Relaxed crystal structures

HfSn3 (Cmmm), relaxed in r2SCAN:
{"group": "Cmmm", "cell": {"a": 6.482, "b": 40.432, "c": 3.151}, "sites": [["Hf", "2a", 0, 0, 0], ["Hf", "2b", 0.5, 0, 0], ["Hf", "4i", 0, 0.1684, 0], ["Sn", "8q", 0.2232, 0.3767, 0.5], ["Sn", "8q", 0.2229, 0.2857, 0.5], ["Sn", "8q", 0.2482, 0.0517, 0.5]]}

HfSn3 (P2/m), relaxed in r2SCAN:
{"group": "P2/m", "cell": {"a": 10.464, "b": 3.121, "c": 7.365, "beta": 118.26}, "sites": [["Hf", "2m", 0.1846, 0, -0.0141], ["Sn", "2n", 0.0932, 0.5, 0.2644], ["Sn", "2n", 0.4508, 0.5, 0.2807], ["Sn", "2n", 0.7293, 0.5, 0.2886]]}

HfSn3 (Pmma), relaxed in r2SCAN:
{"group": "Pmma", "cell": {"a": 9.6, "b": 3.091, "c": 7.393}, "sites": [["Hf", "2a", 0, 0, 0], ["Sn", "2f", 0.25, 0.5, 0.0957], ["Sn", "4j", 0.091, 0.5, 0.6607]]}

HfSn2 (P4/mmm), relaxed in r2SCAN:
{"group": "P4/mmm", "cell": {"a": 3.203, "c": 7.014}, "sites": [["Hf", "1a", 0, 0, 0], ["Sn", "2h", 0.5, 0.5, 0.2952]]}

HfSn3 (Pmma), relaxed in r2SCAN:
{"group": "Pmma", "cell": {"a": 8.943, "b": 3.039, "c": 7.251}, "sites": [["Hf", "2e", 0.25, 0, 0.1038], ["Sn", "2f", 0.25, 0.5, 0.4708], ["Sn", "4j", 0.5524, 0.5, 0.1997]]}

HfSn3 (C222), relaxed in r2SCAN:
{"group": "C222", "cell": {"a": 5.545, "b": 9.571, "c": 63.971}, "sites": [["Hf", "4k", 0.25, 0.25, 0.0199], ["Sn", "8l", 0.2488, 0.5836, 0.0199], ["Hf", "4j", 0, 0.5, 0.0596], ["Sn", "8l", 0, 0.1676, 0.0596], ["Hf", "4k", 0.25, 0.25, 0.9007], ["Sn", "8l", 0.2488, 0.5837, 0.9007], ["Hf", "4k", 0.25, 0.25, 0.1391], ["Sn", "8l", 0.2487, 0.5836, 0.139], ["Hf", "4j", 0, 0.5, 0.1788], ["Sn", "8l", -0.0004, 0.1675, 0.1787], ["Hf", "4k", 0.25, 0.25, 0.7815], ["Sn", "8l", 0.2486, 0.5842, 0.7816], ["Hf", "4k", 0.25, 0.25, 0.2585], ["Sn", "8l", 0.2493, 0.5833, 0.2581], ["Hf", "4j", 0, 0.5, 0.2977], ["Sn", "8l", -0.0044, 0.1678, 0.2979], ["Hf", "4k", 0.25, 0.25, 0.6617], ["Sn", "8l", 0.2436, 0.5877, 0.6628], ["Sn", "4i", 0, 0, 0.3781], ["Sn", "8l", -0.0014, 0.3349, 0.3801], ["Sn", "4i", 0, 0, 0.4285], ["Sn", "8l", -0.0013, 0.3326, 0.428], ["Sn", "4i", 0, 0, 0.4755], ["Sn", "8l", 0.0023, 0.3338, 0.4762]]}

HfSn3 (Pm-3m), relaxed in r2SCAN:
{"group": "Pm-3m", "cell": {"a": 4.567}, "sites": [["Hf", "1a", 0, 0, 0], ["Sn", "3c", 0, 0.5, 0.5]]}

HfSn3 (Pmmm), relaxed in r2SCAN:
{"group": "Pmmm", "cell": {"a": 6.465, "b": 20.244, "c": 3.162}, "sites": [["Hf", "1a", 0, 0, 0], ["Hf", "1b", 0.5, 0, 0], ["Hf", "2m", 0, 0.3368, 0], ["Sn", "4z", 0.2765, 0.2466, 0.5], ["Sn", "4z", 0.2739, 0.428, 0.5], ["Sn", "4z", 0.2477, 0.1034, 0.5]]}

HfSn3 (Cmmm), relaxed in r2SCAN:
{"group": "Cmmm", "cell": {"a": 6.494, "b": 101.67, "c": 3.144}, "sites": [["Sn", "4h", 0.2528, 0, 0.5], ["Hf", "4i", 0, 0.0211, 0], ["Hf", "4i", 0, 0.5215, 0], ["Sn", "8q", 0.2468, 0.0418, 0.5], ["Sn", "8q", 0.2777, 0.0703, 0.5], ["Hf", "4i", 0, 0.0881, 0], ["Sn", "8q", 0.2771, 0.1064, 0.5], ["Sn", "8q", 0.2225, 0.1348, 0.5], ["Hf", "4i", 0, 0.6529, 0], ["Sn", "8q", 0.223, 0.1711, 0.5], ["Sn", "8q", 0.2772, 0.1995, 0.5], ["Hf", "4i", 0, 0.2176, 0], ["Sn", "8q", 0.2772, 0.2358, 0.5]]}

HfSn3 (Cmmm), relaxed in r2SCAN:
{"group": "Cmmm", "cell": {"a": 6.485, "b": 201.651, "c": 3.159}, "sites": [["Hf", "2a", 0, 0, 0], ["Hf", "2b", 0.5, 0, 0], ["Sn", "8q", 0.25, 0.0103, 0.5], ["Sn", "8q", 0.25, 0.0245, 0.5], ["Hf", "4i", 0, 0.0348, 0], ["Hf", "4i", 0, 0.5348, 0], ["Sn", "8q", 0.25, 0.045, 0.5], ["Sn", "8q", 0.2506, 0.0593, 0.5], ["Hf", "4i", 0, 0.0695, 0], ["Hf", "4i", 0, 0.5696, 0], ["Sn", "8q", 0.2477, 0.0799, 0.5], ["Sn", "8q", 0.277, 0.0943, 0.5], ["Hf", "4i", 0, 0.1033, 0], ["Sn", "8q", 0.2766, 0.1125, 0.5], ["Sn", "8q", 0.2228, 0.1268, 0.5], ["Hf", "4i", 0, 0.6359, 0], ["Sn", "8q", 0.2232, 0.1451, 0.5], ["Sn", "8q", 0.277, 0.1594, 0.5], ["Hf", "4i", 0, 0.1685, 0], ["Sn", "8q", 0.277, 0.1777, 0.5], ["Sn", "8q", 0.223, 0.192, 0.5], ["Hf", "4i", 0, 0.7011, 0], ["Sn", "8q", 0.223, 0.2102, 0.5], ["Sn", "8q", 0.277, 0.2246, 0.5], ["Hf", "4i", 0, 0.2337, 0], ["Sn", "8q", 0.2769, 0.2428, 0.5]]}

HfSn3 (Cmmm), relaxed in r2SCAN:
{"group": "Cmmm", "cell": {"a": 6.489, "b": 20.952, "c": 3.11}, "sites": [["Hf", "4i", 0, 0.0914, 0], ["Sn", "4h", 0.2751, 0, 0.5], ["Sn", "8q", 0.2765, 0.1813, 0.5]]}

HfSn3 (Pmma), relaxed in r2SCAN:
{"group": "Pmma", "cell": {"a": 6.476, "b": 3.153, "c": 20.238}, "sites": [["Hf", "2e", 0.25, 0, -0.0009], ["Hf", "2e", 0.25, 0, 0.3368], ["Sn", "4j", 0.5265, 0.5, 0.2467], ["Sn", "4j", 0.5268, 0.5, 0.4286], ["Sn", "4j", 0.4969, 0.5, 0.1035]]}
